Relaxed crystal structures

Nb5GaSi2 (I4/mcm), relaxed in r2SCAN:
{"group": "I4/mcm", "cell": {"a": 6.638, "c": 11.908}, "sites": [["Nb", "4c", 0, 0, 0], ["Nb", "16l", 0.1657, 0.6657, 0.1478], ["Ga", "4a", 0, 0, 0.25], ["Si", "8h", 0.3712, 0.8712, 0]]}

NbSn (P213), relaxed in r2SCAN:
{"group": "P2_13", "cell": {"a": 5.446}, "sites": [["Nb", "4a", 0.1106, 0.1106, 0.1106], ["Sn", "4a", 0.4036, 0.4036, 0.4036]]}

NbSn (P63/mmc), relaxed in r2SCAN:
{"group": "P6_3/mmc", "cell": {"a": 4.121, "c": 6.282}, "sites": [["Nb", "2a", 0, 0, 0], ["Sn", "2c", "1/3", "2/3", 0.25]]}
